Relaxed surfaces of Pd9Zn9Si2 (I4mm)

Miller indices refer to the conventional cell with roughly a = 3.1 Å, c = 60.0 Å. A slab's termination, or an adsorbate's site, needn't be the most stable one. Unless it was free, the lattice is the bulk crystal's, which may come from another functional.

A (110) slab with Pd5Si2Zn7 beyond the crystal's formula (Pd41Si10Zn43), relaxed in r2SCAN:
94
Lattice="4.3482 0 0 -2.1741 30.0078 0 0 0 22.9765" pbc="T T F"
Zn 2.174 26.923 6.932
Zn 2.174 10.31 7.038
Zn 2.174 18.298 7.032
Zn 2.174 7.427 7.069
Si 2.174 13.077 7.139
Si 2.174 15.532 7.138
Zn 2.174 21.216 7.063
Zn 2.174 24.159 7.093
Zn 0 28.332 7.231
Zn 2.174 4.54 7.273
Pd 0 5.965 7.324
Pd 0 8.867 7.282
Pd 0 11.888 7.283
Pd 0 16.73 7.277
Pd 0 19.752 7.262
Pd 0 22.694 7.283
Pd 0 25.645 7.313
Zn 2.174 28.719 8.911
Zn 0 1.45 9.236
Zn 0 4.308 9.249
Pd 2.174 0.001 9.304
Pd 2.174 8.868 9.297
Si 0 13.152 9.258
Si 0 15.467 9.257
Zn 0 18.305 9.349
Pd 2.174 19.738 9.286
Pd 2.174 22.69 9.316
Pd 2.174 2.924 9.353
Pd 2.174 5.902 9.383
Zn 0 7.388 9.395
Zn 0 10.309 9.358
Pd 2.174 11.965 9.409
Pd 2.174 16.646 9.41
Zn 0 21.218 9.352
Zn 0 24.178 9.363
Pd 2.174 25.691 9.358
Zn 0 27.167 9.442
Zn 2.174 1.433 11.488
Pd 0 2.921 11.488
Zn 2.174 4.385 11.488
Pd 0 5.834 11.488
Zn 2.174 7.401 11.488
Pd 0 8.863 11.488
Zn 2.174 10.277 11.488
Pd 0 12.004 11.488
Si 2.174 13.155 11.488
Si 2.174 15.463 11.488
Pd 0 16.629 11.488
Zn 2.174 18.341 11.488
Pd 0 19.754 11.488
Zn 2.174 21.214 11.488
Pd 0 22.7 11.488
Zn 2.174 24.17 11.488
Pd 0 25.662 11.488
Zn 2.174 27.232 11.488
Zn 0 28.641 11.488
Pd 2.174 29.955 11.488
Zn 0 27.167 13.535
Pd 2.174 2.924 13.623
Pd 2.174 5.902 13.593
Zn 0 7.388 13.582
Zn 0 10.309 13.619
Pd 2.174 11.965 13.567
Pd 2.174 16.646 13.566
Zn 0 18.305 13.627
Zn 0 21.218 13.624
Zn 0 24.178 13.613
Pd 2.174 25.691 13.618
Pd 2.174 0.001 13.673
Zn 0 1.45 13.74
Zn 0 4.308 13.728
Pd 2.174 8.868 13.679
Si 0 13.152 13.719
Si 0 15.467 13.719
Pd 2.174 19.738 13.691
Pd 2.174 22.69 13.661
Zn 2.174 28.719 14.066
Zn 2.174 4.54 15.703
Pd 0 5.965 15.653
Pd 0 8.867 15.695
Pd 0 11.888 15.693
Pd 0 16.73 15.699
Pd 0 19.752 15.715
Pd 0 22.694 15.693
Pd 0 25.645 15.663
Zn 0 28.332 15.745
Si 2.174 13.077 15.838
Si 2.174 15.532 15.839
Zn 2.174 7.427 15.907
Zn 2.174 10.31 15.938
Zn 2.174 18.298 15.944
Zn 2.174 21.216 15.913
Zn 2.174 24.159 15.884
Zn 2.174 26.923 16.044

A (110) slab with Pd4Si4Zn4 beyond the crystal's formula (Pd49Si14Zn49), relaxed in r2SCAN:
112
Lattice="4.3482 0 0 -2.1741 30.0078 0 0 0 27.3247" pbc="T T F"
Si 2.174 13.081 7.148
Si 2.174 15.517 7.146
Zn 2.174 10.402 7.423
Pd 0 11.983 7.351
Pd 0 16.612 7.353
Zn 2.174 18.191 7.429
Zn 0 10.07 9.139
Zn 0 18.523 9.146
Zn 0 27.16 9.118
Zn 2.174 28.537 9.114
Zn 0 1.444 9.229
Zn 0 4.367 9.232
Zn 0 7.256 9.192
Zn 0 21.339 9.2
Zn 0 24.247 9.248
Pd 2.174 2.911 9.439
Pd 2.174 5.829 9.432
Pd 2.174 8.731 9.352
Si 0 13.144 9.36
Si 0 15.451 9.362
Pd 2.174 19.867 9.354
Pd 2.174 22.769 9.436
Pd 2.174 25.739 9.393
Pd 0 29.953 9.382
Pd 2.174 12.017 9.508
Pd 2.174 16.574 9.51
Zn 2.174 1.423 11.498
Pd 0 2.914 11.484
Zn 2.174 4.378 11.527
Pd 0 5.85 11.484
Zn 2.174 7.321 11.511
Pd 0 8.808 11.458
Zn 2.174 10.219 11.473
Pd 0 11.92 11.487
Pd 0 16.679 11.488
Zn 2.174 18.379 11.474
Pd 0 19.79 11.461
Zn 2.174 21.283 11.515
Pd 0 22.757 11.486
Zn 2.174 24.248 11.504
Pd 0 25.726 11.462
Zn 2.174 27.167 11.48
Zn 0 28.52 11.473
Pd 2.174 29.962 11.459
Si 2.174 13.132 11.622
Si 2.174 15.463 11.624
Zn 0 1.436 13.662
Pd 2.174 2.904 13.662
Zn 0 4.378 13.662
Pd 2.174 5.856 13.662
Zn 0 7.324 13.662
Pd 2.174 8.795 13.662
Zn 0 10.217 13.662
Pd 2.174 11.862 13.662
Si 0 13.118 13.662
Si 0 15.478 13.662
Pd 2.174 16.736 13.662
Zn 0 18.381 13.662
Pd 2.174 19.809 13.662
Zn 0 21.28 13.662
Pd 2.174 22.758 13.662
Zn 0 24.237 13.662
Pd 2.174 25.699 13.662
Zn 0 27.126 13.662
Zn 2.174 28.565 13.662
Pd 0 29.985 13.662
Si 2.174 13.132 15.703
Si 2.174 15.463 15.701
Zn 2.174 1.423 15.826
Pd 0 2.914 15.841
Zn 2.174 4.378 15.798
Pd 0 5.85 15.841
Zn 2.174 7.321 15.814
Pd 0 11.92 15.838
Pd 0 16.679 15.836
Zn 2.174 21.283 15.809
Pd 0 22.757 15.838
Zn 2.174 24.248 15.821
Zn 2.174 27.167 15.844
Pd 0 8.808 15.867
Zn 2.174 10.219 15.851
Zn 2.174 18.379 15.851
Pd 0 19.79 15.864
Pd 0 25.726 15.863
Zn 0 28.52 15.852
Pd 2.174 29.962 15.866
Pd 2.174 12.017 17.817
Pd 2.174 16.574 17.815
Pd 2.174 2.911 17.886
Pd 2.174 5.829 17.893
Pd 2.174 22.769 17.889
Pd 2.174 25.739 17.932
Pd 0 29.953 17.943
Pd 2.174 8.731 17.973
Si 0 13.144 17.964
Si 0 15.451 17.963
Pd 2.174 19.867 17.971
Zn 0 1.444 18.096
Zn 0 4.367 18.092
Zn 0 7.256 18.133
Zn 0 21.339 18.125
Zn 0 24.247 18.077
Zn 0 10.07 18.186
Zn 0 18.523 18.179
Zn 0 27.16 18.207
Zn 2.174 28.537 18.21
Zn 2.174 10.402 19.901
Zn 2.174 18.191 19.896
Pd 0 11.983 19.973
Pd 0 16.612 19.972
Si 2.174 13.081 20.176
Si 2.174 15.517 20.179

A (110) slab with Pd4Zn6 beyond the crystal's formula (Pd49Si10Zn51), relaxed in r2SCAN:
110
Lattice="4.3482 0 0 -2.1741 30.0078 0 0 0 27.3247" pbc="T T F"
Zn 2.174 21.26 7.139
Zn 2.174 18.41 7.347
Zn 2.174 24.119 7.311
Pd 0 19.841 7.394
Pd 0 22.699 7.378
Zn 0 27.249 9.106
Zn 2.174 28.591 9.09
Zn 0 1.477 9.226
Zn 0 4.412 9.214
Zn 0 7.32 9.224
Zn 0 10.238 9.201
Si 0 12.99 9.338
Si 0 15.418 9.319
Zn 0 18.17 9.299
Zn 0 24.36 9.285
Pd 2.174 25.8 9.278
Pd 2.174 2.949 9.422
Pd 2.174 5.86 9.434
Pd 2.174 8.792 9.43
Pd 2.174 16.632 9.375
Pd 2.174 19.771 9.445
Pd 2.174 22.746 9.424
Pd 0 29.995 9.388
Pd 2.174 11.797 9.458
Zn 0 21.268 9.472
Si 2.174 13.082 11.424
Si 2.174 15.403 11.424
Zn 2.174 27.192 11.445
Zn 2.174 1.459 11.492
Pd 0 2.939 11.477
Zn 2.174 4.397 11.518
Pd 0 5.866 11.479
Zn 2.174 7.331 11.518
Pd 0 8.81 11.454
Zn 2.174 10.238 11.53
Pd 0 16.598 11.542
Zn 2.174 18.257 11.527
Pd 0 19.72 11.521
Pd 0 22.803 11.535
Zn 2.174 24.305 11.476
Pd 0 25.775 11.452
Zn 0 28.561 11.486
Pd 2.174 29.989 11.451
Pd 0 11.897 11.609
Zn 2.174 21.271 11.551
Pd 2.174 0.016 13.662
Zn 0 1.463 13.662
Pd 2.174 2.928 13.662
Zn 0 4.398 13.662
Pd 2.174 5.858 13.662
Zn 0 7.331 13.662
Pd 2.174 8.787 13.662
Zn 0 10.195 13.662
Pd 2.174 11.94 13.662
Si 0 13.112 13.662
Si 0 15.429 13.662
Pd 2.174 16.557 13.662
Zn 0 18.278 13.662
Pd 2.174 19.754 13.662
Zn 0 21.267 13.662
Pd 2.174 22.788 13.662
Zn 0 24.306 13.662
Pd 2.174 25.753 13.662
Zn 0 27.172 13.662
Zn 2.174 28.6 13.662
Pd 0 11.897 15.716
Zn 2.174 1.459 15.833
Pd 0 2.939 15.848
Zn 2.174 4.397 15.806
Pd 0 5.866 15.845
Zn 2.174 7.331 15.807
Zn 2.174 10.238 15.795
Pd 0 16.598 15.782
Zn 2.174 18.257 15.798
Pd 0 19.72 15.803
Zn 2.174 21.271 15.774
Pd 0 22.803 15.79
Zn 2.174 24.305 15.849
Zn 0 28.561 15.838
Pd 0 8.81 15.871
Si 2.174 13.082 15.901
Si 2.174 15.403 15.9
Pd 0 25.775 15.873
Zn 2.174 27.192 15.88
Pd 2.174 29.989 15.873
Pd 2.174 2.949 17.903
Pd 2.174 5.86 17.89
Pd 2.174 8.792 17.895
Pd 2.174 11.797 17.866
Pd 2.174 16.632 17.95
Pd 2.174 19.771 17.88
Zn 0 21.268 17.852
Pd 2.174 22.746 17.9
Pd 0 29.995 17.937
Si 0 12.99 17.987
Si 0 15.418 18.006
Zn 0 18.17 18.025
Zn 0 24.36 18.04
Pd 2.174 25.8 18.047
Zn 0 1.477 18.099
Zn 0 4.412 18.11
Zn 0 7.32 18.101
Zn 0 10.238 18.123
Zn 0 27.249 18.219
Zn 2.174 28.591 18.234
Pd 0 19.841 19.931
Pd 0 22.699 19.947
Zn 2.174 18.41 19.977
Zn 2.174 24.119 20.013
Zn 2.174 21.26 20.185

A (110) slab with Pd18Zn22 beyond the crystal's formula (Pd45Si6Zn49), relaxed in r2SCAN:
100
Lattice="4.3482 0 0 -2.1741 30.0078 0 0 0 22.9765" pbc="T T F"
Zn 2.174 27.158 6.942
Zn 0 28.533 6.938
Zn 2.174 4.369 7.049
Zn 2.174 13.068 6.978
Zn 2.174 15.537 6.979
Zn 2.174 1.437 7.053
Zn 2.174 7.303 7.063
Zn 2.174 10.211 7.072
Zn 2.174 18.394 7.075
Zn 2.174 21.296 7.069
Zn 2.174 24.243 7.051
Pd 0 25.741 7.198
Pd 2.174 29.945 7.206
Pd 0 2.906 7.252
Pd 0 5.83 7.262
Pd 0 8.765 7.282
Pd 0 19.84 7.29
Pd 0 22.775 7.262
Pd 0 11.666 7.395
Pd 0 16.939 7.395
Zn 0 1.416 9.319
Pd 2.174 2.903 9.304
Zn 0 4.358 9.343
Pd 2.174 5.83 9.304
Zn 0 7.295 9.348
Pd 2.174 8.781 9.316
Si 0 13.132 9.264
Si 0 15.472 9.26
Pd 2.174 19.823 9.32
Pd 2.174 22.779 9.304
Zn 0 24.271 9.319
Pd 2.174 25.733 9.282
Zn 0 27.171 9.293
Zn 2.174 28.519 9.302
Pd 0 29.957 9.281
Zn 0 10.218 9.426
Pd 2.174 11.921 9.417
Pd 2.174 16.682 9.416
Zn 0 18.384 9.43
Zn 0 21.316 9.353
Zn 2.174 1.428 11.488
Pd 0 2.887 11.488
Zn 2.174 4.36 11.488
Pd 0 5.815 11.488
Zn 2.174 7.286 11.488
Pd 0 8.746 11.488
Zn 2.174 10.218 11.488
Pd 0 11.977 11.488
Si 2.174 13.143 11.488
Si 2.174 15.46 11.488
Pd 0 16.627 11.488
Zn 2.174 18.384 11.488
Pd 0 19.863 11.488
Zn 2.174 21.323 11.488
Pd 0 22.803 11.488
Zn 2.174 24.257 11.488
Pd 0 25.721 11.488
Zn 2.174 27.13 11.488
Zn 0 28.561 11.488
Pd 2.174 29.978 11.488
Zn 0 18.384 13.547
Zn 0 4.358 13.634
Zn 0 7.295 13.628
Zn 0 10.218 13.551
Pd 2.174 11.921 13.559
Pd 2.174 16.682 13.56
Zn 0 21.316 13.623
Zn 0 1.416 13.658
Pd 2.174 2.903 13.672
Pd 2.174 5.83 13.673
Pd 2.174 8.781 13.66
Si 0 13.132 13.713
Si 0 15.472 13.716
Pd 2.174 19.823 13.656
Pd 2.174 22.779 13.672
Zn 0 24.271 13.658
Pd 2.174 25.733 13.695
Zn 0 27.171 13.684
Zn 2.174 28.519 13.674
Pd 0 29.957 13.695
Pd 0 11.666 15.581
Pd 0 16.939 15.582
Pd 0 2.906 15.725
Pd 0 5.83 15.715
Pd 0 8.765 15.695
Pd 0 19.84 15.687
Pd 0 22.775 15.714
Pd 0 25.741 15.779
Pd 2.174 29.945 15.77
Zn 2.174 1.437 15.923
Zn 2.174 4.369 15.928
Zn 2.174 7.303 15.914
Zn 2.174 10.211 15.904
Zn 2.174 18.394 15.901
Zn 2.174 21.296 15.907
Zn 2.174 24.243 15.926
Zn 2.174 13.068 15.999
Zn 2.174 15.537 15.997
Zn 2.174 27.158 16.034
Zn 0 28.533 16.038
